Relaxed structures from a DFT study of Zr on Mo's site in free-standing monolayer 2H-MoSe2

They can include metastable forms and reference structures, such as a clean host or a free molecule. Learned potentials proposed many of the starting structures, and made any amorphous part.

A slab (Mo35Se72Zr, charge -2), relaxed in HSE06:
108
Lattice="19.6876 0 0 -9.8438 17.05 0 0 0 19" pbc="T T F"
Se 0 2.002 7.799
Se -1.647 4.769 7.847
Se 1.647 4.769 7.847
Se -3.28 7.59 7.848
Se 0 7.592 7.848
Se 3.28 7.589 7.848
Se -4.911 10.415 7.847
Se -1.636 10.422 7.848
Se 1.637 10.421 7.848
Se 4.911 10.415 7.847
Se -6.537 13.239 7.847
Se 6.537 13.239 7.847
Se -3.268 13.253 7.848
Se 0.001 13.256 7.848
Se 3.269 13.254 7.848
Se -8.109 16.049 7.798
Se 8.112 16.049 7.799
Se -4.889 16.092 7.847
Se -1.631 16.095 7.847
Se 1.632 16.096 7.848
Se 4.89 16.092 7.847
Se 3.275 1.89 7.865
Se 6.564 1.891 7.853
Se 9.844 1.892 7.852
Se 13.124 1.891 7.853
Se 16.413 1.891 7.865
Se 4.92 4.738 7.853
Se 8.203 4.736 7.852
Se 11.485 4.736 7.852
Se 14.768 4.739 7.853
Se 6.56 7.579 7.852
Se 9.844 7.579 7.852
Se 13.127 7.579 7.852
Se 8.2 10.42 7.853
Se 11.487 10.42 7.853
Se 9.844 13.269 7.865
Zr 0.001 0 9.5
Mo 4.925 2.843 9.5
Mo 8.205 2.841 9.5
Mo 11.483 2.841 9.5
Mo 14.763 2.844 9.5
Mo -1.656 2.898 9.5
Mo 1.656 2.897 9.5
Mo -3.284 5.708 9.5
Mo 0 5.711 9.5
Mo 3.284 5.707 9.5
Mo 6.562 5.685 9.5
Mo 9.844 5.683 9.5
Mo 13.125 5.685 9.5
Mo -4.917 8.528 9.5
Mo -1.639 8.535 9.5
Mo 1.64 8.535 9.5
Mo 4.916 8.528 9.5
Mo 8.201 8.524 9.5
Mo 11.486 8.524 9.5
Mo -6.543 11.352 9.5
Mo -3.271 11.362 9.5
Mo 0 11.366 9.5
Mo 3.272 11.362 9.5
Mo 6.543 11.352 9.5
Mo 9.843 11.364 9.5
Mo -8.163 14.167 9.5
Mo -4.898 14.195 9.5
Mo -1.632 14.202 9.5
Mo 1.633 14.202 9.5
Mo 4.898 14.195 9.5
Mo 8.164 14.167 9.5
Mo -6.505 17.035 9.5
Mo -3.258 17.04 9.5
Mo 0 17.044 9.5
Mo 3.259 17.04 9.5
Mo 6.507 17.035 9.5
Se 3.275 1.891 11.135
Se 6.564 1.891 11.147
Se 9.844 1.892 11.147
Se 13.124 1.891 11.147
Se 16.413 1.89 11.135
Se 4.92 4.738 11.147
Se 8.203 4.736 11.147
Se 11.485 4.736 11.147
Se 14.768 4.739 11.147
Se 6.56 7.579 11.147
Se 9.844 7.579 11.148
Se 13.127 7.579 11.148
Se 8.2 10.42 11.147
Se 11.488 10.42 11.147
Se 9.844 13.269 11.135
Se 0 2.001 11.202
Se -1.647 4.769 11.153
Se 1.647 4.769 11.153
Se -3.28 7.59 11.152
Se 0 7.592 11.152
Se 3.28 7.589 11.152
Se -4.911 10.415 11.153
Se -1.636 10.422 11.152
Se 1.637 10.421 11.152
Se 4.911 10.415 11.153
Se -6.537 13.239 11.153
Se 6.537 13.239 11.153
Se -3.268 13.253 11.152
Se 0.001 13.256 11.152
Se 3.269 13.254 11.152
Se -8.109 16.049 11.202
Se 8.111 16.05 11.201
Se -4.889 16.092 11.153
Se -1.63 16.095 11.152
Se 1.632 16.096 11.152
Se 4.89 16.092 11.153

A slab (Mo35Se72Zr, charge +1, net moment 3 μB), relaxed in rev-vdW-DF2:
108
Lattice="19.8217 0 0 -9.9108 17.1661 0 0 0 19" pbc="T T F"
Se 3.301 1.905 7.84
Se 6.614 1.91 7.825
Se 9.911 1.91 7.821
Se 13.209 1.91 7.824
Se 16.523 1.905 7.84
Se 0 2.032 7.8
Se -1.665 4.823 7.815
Se 1.666 4.823 7.816
Se 4.961 4.773 7.827
Se 8.261 4.77 7.826
Se 11.561 4.77 7.825
Se 14.861 4.773 7.825
Se -3.307 7.643 7.823
Se 0.001 7.648 7.826
Se 3.309 7.642 7.825
Se 6.61 7.628 7.824
Se 9.911 7.627 7.827
Se 13.212 7.629 7.822
Se -4.946 10.479 7.822
Se -1.647 10.492 7.821
Se 1.649 10.492 7.823
Se 4.947 10.479 7.825
Se 8.258 10.483 7.828
Se 11.563 10.483 7.827
Se -6.567 13.311 7.814
Se -3.286 13.341 7.823
Se 0.001 13.346 7.82
Se 3.288 13.341 7.824
Se 6.567 13.311 7.815
Se 9.911 13.355 7.84
Se -8.148 16.149 7.8
Se 8.151 16.149 7.8
Se -4.9 16.197 7.812
Se -1.637 16.209 7.821
Se 1.639 16.209 7.821
Se 4.902 16.197 7.814
Zr 0.002 -0.002 9.5
Mo 9.912 0.004 9.498
Mo 13.192 -0.001 9.498
Mo -1.669 2.947 9.5
Mo 1.671 2.946 9.5
Mo 4.96 2.863 9.5
Mo 8.264 2.861 9.499
Mo 11.558 2.861 9.498
Mo 14.862 2.864 9.499
Mo -3.314 5.743 9.5
Mo 0 5.746 9.501
Mo 3.315 5.742 9.502
Mo 6.61 5.726 9.501
Mo 9.911 5.722 9.5
Mo 13.213 5.726 9.499
Mo -1.653 8.593 9.501
Mo 1.655 8.593 9.502
Mo 4.959 8.581 9.502
Mo 8.257 8.579 9.502
Mo 11.565 8.579 9.5
Mo 14.863 8.581 9.5
Mo -6.594 11.425 9.5
Mo -3.295 11.436 9.499
Mo 0.001 11.444 9.5
Mo 3.296 11.437 9.501
Mo 6.595 11.424 9.502
Mo 9.911 11.44 9.501
Mo -8.193 14.245 9.5
Mo 8.194 14.245 9.501
Mo -4.934 14.293 9.498
Mo -1.641 14.301 9.498
Mo 1.642 14.302 9.499
Mo 4.935 14.293 9.5
Mo -6.521 17.138 9.499
Mo 6.524 17.139 9.499
Mo -3.279 17.164 9.498
Se 3.301 1.904 11.159
Se 6.615 1.909 11.173
Se 9.912 1.91 11.176
Se 13.208 1.91 11.172
Se 16.522 1.906 11.159
Se 0 2.031 11.2
Se -1.666 4.823 11.186
Se 1.666 4.822 11.186
Se 4.962 4.771 11.175
Se 8.262 4.769 11.173
Se 11.561 4.769 11.173
Se 14.861 4.772 11.174
Se -3.308 7.643 11.177
Se 0 7.648 11.177
Se 3.308 7.642 11.179
Se 6.61 7.627 11.179
Se 9.912 7.627 11.174
Se 13.213 7.628 11.177
Se -4.945 10.48 11.177
Se -1.648 10.493 11.178
Se 1.648 10.493 11.179
Se 4.946 10.48 11.179
Se 8.259 10.483 11.175
Se 11.564 10.483 11.174
Se -6.566 13.312 11.184
Se -3.286 13.342 11.174
Se 0 13.347 11.177
Se 3.287 13.342 11.176
Se 6.567 13.312 11.186
Se 9.911 13.355 11.161
Se -8.148 16.149 11.199
Se 8.151 16.15 11.2
Se -4.899 16.196 11.184
Se -1.637 16.209 11.175
Se 1.638 16.21 11.175
Se 4.901 16.198 11.185

A slab (Mo35Se72Zr, net moment 2 μB), relaxed in rev-vdW-DF2:
108
Lattice="19.8217 0 0 -9.9108 17.1661 0 0 0 19" pbc="T T F"
Se 3.312 1.912 7.828
Se 6.614 1.908 7.83
Se 9.91 1.908 7.828
Se 13.211 1.908 7.829
Se 16.527 1.904 7.846
Se -0.003 2.027 7.784
Se -1.662 4.822 7.817
Se 1.666 4.802 7.831
Se 4.96 4.774 7.829
Se 8.261 4.769 7.827
Se 11.561 4.768 7.829
Se 14.862 4.772 7.827
Se -3.306 7.642 7.827
Se 0.002 7.647 7.825
Se 3.305 7.642 7.822
Se 6.608 7.628 7.828
Se 9.91 7.628 7.83
Se 13.213 7.629 7.826
Se -4.946 10.482 7.827
Se -1.648 10.493 7.824
Se 1.648 10.491 7.825
Se 4.945 10.48 7.825
Se 8.258 10.486 7.829
Se 11.563 10.485 7.828
Se -6.565 13.315 7.816
Se -3.287 13.344 7.825
Se -0.001 13.347 7.825
Se 3.286 13.341 7.826
Se 6.564 13.312 7.813
Se 9.913 13.361 7.847
Se -8.157 16.15 7.784
Se -4.919 16.207 7.831
Se -1.64 16.207 7.822
Se 1.637 16.208 7.825
Se 4.9 16.195 7.814
Se 8.159 16.154 7.813
Zr 0.04 0.022 9.499
Mo 3.35 0.006 9.5
Mo 9.909 -0.001 9.502
Mo -1.658 2.946 9.5
Mo 1.68 2.897 9.5
Mo 4.961 2.864 9.501
Mo 8.263 2.865 9.501
Mo 11.56 2.859 9.501
Mo 14.864 2.865 9.501
Mo -3.313 5.74 9.501
Mo -0.003 5.749 9.501
Mo 6.612 5.723 9.501
Mo 9.91 5.721 9.502
Mo 13.213 5.725 9.502
Mo 3.314 5.75 9.501
Mo -1.65 8.593 9.502
Mo 1.654 8.59 9.502
Mo 4.953 8.582 9.502
Mo 8.257 8.582 9.502
Mo 11.565 8.58 9.502
Mo 14.864 8.582 9.502
Mo -6.596 11.427 9.501
Mo -3.294 11.44 9.502
Mo 0 11.444 9.502
Mo 3.296 11.437 9.502
Mo 6.592 11.426 9.501
Mo 9.913 11.44 9.501
Mo 8.184 14.246 9.5
Mo -8.186 14.256 9.501
Mo -4.934 14.288 9.501
Mo -1.644 14.303 9.502
Mo 1.642 14.301 9.502
Mo 4.934 14.292 9.501
Mo 6.519 17.132 9.501
Mo -3.274 17.161 9.501
Mo 3.28 17.162 9.501
Se 3.311 1.912 11.173
Se 6.614 1.908 11.173
Se 9.91 1.908 11.175
Se 13.211 1.908 11.173
Se 16.527 1.904 11.155
Se -0.003 2.026 11.216
Se -1.662 4.821 11.185
Se 1.666 4.801 11.171
Se 4.959 4.774 11.173
Se 8.261 4.769 11.176
Se 11.561 4.768 11.174
Se 14.862 4.771 11.175
Se -3.306 7.641 11.176
Se 0.002 7.646 11.178
Se 3.305 7.642 11.181
Se 6.608 7.628 11.175
Se 9.91 7.628 11.174
Se 13.213 7.628 11.177
Se -4.946 10.482 11.176
Se -1.648 10.493 11.179
Se 1.648 10.491 11.178
Se 4.945 10.48 11.178
Se 8.258 10.487 11.174
Se 11.563 10.485 11.175
Se -6.566 13.316 11.186
Se -3.288 13.344 11.178
Se -0.001 13.347 11.178
Se 3.287 13.342 11.176
Se 6.565 13.312 11.188
Se 9.913 13.361 11.154
Se -8.157 16.15 11.216
Se -4.92 16.208 11.171
Se -1.64 16.208 11.181
Se 1.638 16.208 11.178
Se 4.901 16.195 11.188
Se 8.16 16.154 11.187

A slab (Mo35Se72Zr, charge -1, net moment 1 μB), relaxed in rev-vdW-DF2:
108
Lattice="19.8217 0 0 -9.9108 17.1661 0 0 0 19" pbc="T T F"
Se 3.307 1.906 7.834
Se 6.612 1.906 7.828
Se 9.911 1.906 7.827
Se 13.216 1.906 7.827
Se 0 2.014 7.796
Se -1.658 4.822 7.811
Se 1.663 4.802 7.825
Se 4.956 4.772 7.83
Se 8.26 4.769 7.827
Se 11.564 4.768 7.829
Se 14.868 4.768 7.827
Se -3.304 7.642 7.826
Se 0.003 7.647 7.824
Se 3.305 7.642 7.822
Se 6.606 7.63 7.829
Se 9.911 7.628 7.827
Se 13.216 7.629 7.827
Se -4.947 10.487 7.823
Se -1.649 10.494 7.823
Se 1.648 10.492 7.824
Se 4.945 10.483 7.822
Se 8.256 10.488 7.83
Se 11.566 10.487 7.828
Se -6.589 13.331 7.828
Se -3.293 13.345 7.824
Se -0.001 13.347 7.823
Se 3.29 13.341 7.824
Se 6.584 13.325 7.826
Se 9.913 13.348 7.833
Se -8.168 16.16 7.758
Se -4.928 16.206 7.828
Se -1.644 16.206 7.823
Se 1.641 16.207 7.826
Se 4.907 16.191 7.812
Se 8.167 16.159 7.797
Se 16.538 1.896 7.855
Mo 1.678 2.908 9.5
Mo 4.961 2.862 9.5
Mo 8.263 2.862 9.499
Mo 11.564 2.857 9.499
Mo 14.866 2.861 9.499
Mo -1.645 2.956 9.5
Mo -3.307 5.74 9.499
Mo -0.003 5.749 9.499
Mo 3.309 5.75 9.5
Mo 6.609 5.723 9.499
Mo 9.911 5.722 9.499
Mo 13.218 5.723 9.499
Mo -4.954 8.586 9.499
Mo -1.65 8.594 9.499
Mo 1.654 8.592 9.499
Mo 4.951 8.586 9.5
Mo 8.259 8.581 9.499
Mo 11.564 8.579 9.499
Mo -6.591 11.428 9.499
Mo -3.296 11.441 9.499
Mo -0.001 11.444 9.499
Mo 3.297 11.438 9.499
Mo 6.587 11.425 9.5
Mo 9.912 11.438 9.5
Mo -8.236 14.27 9.5
Mo -4.936 14.294 9.499
Mo -1.645 14.3 9.499
Mo 1.644 14.298 9.499
Mo 4.931 14.294 9.499
Mo 8.232 14.259 9.5
Zr -9.863 17.139 9.5
Mo 6.529 17.113 9.5
Mo -6.566 17.163 9.5
Mo -3.281 17.16 9.499
Mo -0.002 17.163 9.499
Mo 3.286 17.16 9.499
Se 16.538 1.896 11.144
Se 3.308 1.906 11.166
Se 6.612 1.906 11.17
Se 9.912 1.906 11.171
Se 13.216 1.906 11.171
Se 0 2.015 11.203
Se -1.658 4.822 11.188
Se 1.663 4.802 11.174
Se 4.956 4.772 11.169
Se 8.26 4.769 11.171
Se 11.564 4.768 11.169
Se 14.868 4.768 11.171
Se -3.304 7.642 11.172
Se 0.002 7.647 11.174
Se 3.304 7.642 11.177
Se 6.607 7.63 11.17
Se 9.911 7.628 11.171
Se 13.216 7.629 11.171
Se -4.946 10.487 11.175
Se -1.649 10.494 11.175
Se 1.648 10.493 11.174
Se 4.945 10.483 11.177
Se 8.256 10.488 11.169
Se 11.566 10.487 11.17
Se -6.588 13.331 11.171
Se -3.293 13.345 11.175
Se -0.001 13.347 11.175
Se 3.29 13.341 11.174
Se 6.584 13.325 11.174
Se 9.913 13.348 11.166
Se -8.167 16.159 11.242
Se -4.928 16.206 11.171
Se -1.644 16.206 11.175
Se 1.64 16.207 11.172
Se 4.906 16.191 11.187
Se 8.167 16.159 11.203

A slab (Mo35Se72Zr, charge -2), relaxed in rev-vdW-DF2:
108
Lattice="19.8217 0 0 -9.9108 17.1661 0 0 0 19" pbc="T T F"
Se 3.295 1.902 7.844
Se 6.606 1.903 7.832
Se 9.911 1.904 7.829
Se 13.216 1.904 7.828
Se 16.528 1.902 7.841
Se 0.001 2.007 7.777
Se -1.656 4.802 7.822
Se 1.657 4.8 7.825
Se 4.951 4.769 7.833
Se 8.257 4.768 7.832
Se 11.564 4.769 7.83
Se 14.87 4.771 7.829
Se -3.301 7.642 7.825
Se 0.001 7.645 7.825
Se 3.302 7.64 7.827
Se 6.604 7.631 7.832
Se 9.91 7.632 7.832
Se 13.217 7.633 7.83
Se -4.945 10.488 7.826
Se -1.648 10.493 7.825
Se 1.648 10.492 7.826
Se 4.945 10.486 7.826
Se 8.256 10.493 7.833
Se 11.565 10.494 7.833
Se -6.582 13.331 7.826
Se -3.291 13.344 7.826
Se 0 13.346 7.825
Se 3.291 13.343 7.824
Se 6.582 13.33 7.824
Se 9.912 13.362 7.843
Se -8.17 16.162 7.78
Se -4.924 16.2 7.825
Se -1.643 16.205 7.825
Se 1.643 16.204 7.823
Se 4.925 16.2 7.821
Se 8.174 16.162 7.777
Zr 0 0 9.5
Mo -1.66 2.917 9.498
Mo 1.661 2.915 9.5
Mo 4.956 2.861 9.502
Mo 8.26 2.859 9.501
Mo 11.563 2.858 9.498
Mo 14.866 2.862 9.497
Mo -3.304 5.746 9.499
Mo 0 5.75 9.5
Mo 3.304 5.745 9.502
Mo 6.605 5.723 9.502
Mo 9.911 5.722 9.501
Mo 13.217 5.724 9.499
Mo -4.949 8.587 9.501
Mo -1.65 8.594 9.5
Mo 1.65 8.593 9.501
Mo 4.949 8.587 9.502
Mo 8.257 8.584 9.502
Mo 11.565 8.584 9.501
Mo -6.587 11.432 9.502
Mo -3.294 11.44 9.501
Mo 0 11.444 9.5
Mo 3.294 11.44 9.501
Mo 6.587 11.431 9.501
Mo 9.911 11.444 9.502
Mo -8.218 14.269 9.502
Mo -4.931 14.292 9.502
Mo -1.643 14.298 9.5
Mo 1.644 14.298 9.499
Mo 4.931 14.292 9.499
Mo 8.218 14.269 9.5
Mo -6.554 17.147 9.502
Mo 6.555 17.146 9.497
Mo -3.282 17.155 9.501
Mo 0.001 17.159 9.499
Mo 3.283 17.155 9.497
Se 3.294 1.902 11.159
Se 6.607 1.903 11.171
Se 9.912 1.904 11.169
Se 13.217 1.903 11.167
Se 16.528 1.902 11.153
Se -0.001 2.007 11.221
Se -1.658 4.801 11.176
Se 1.656 4.8 11.177
Se 4.951 4.769 11.171
Se 8.258 4.767 11.171
Se 11.565 4.767 11.169
Se 14.871 4.769 11.168
Se -3.301 7.641 11.175
Se 0 7.644 11.176
Se 3.301 7.641 11.177
Se 6.604 7.631 11.172
Se 9.911 7.631 11.171
Se 13.217 7.631 11.17
Se -4.944 10.487 11.177
Se -1.647 10.493 11.176
Se 1.648 10.493 11.176
Se 4.944 10.487 11.177
Se 8.256 10.494 11.171
Se 11.566 10.494 11.171
Se -6.582 13.331 11.178
Se -3.29 13.344 11.176
Se 0.001 13.347 11.175
Se 3.291 13.345 11.175
Se 6.582 13.332 11.176
Se 9.91 13.363 11.16
Se -8.172 16.163 11.223
Se -4.923 16.201 11.179
Se -1.641 16.205 11.175
Se 1.644 16.205 11.173
Se 4.925 16.201 11.174
Se 8.172 16.163 11.22
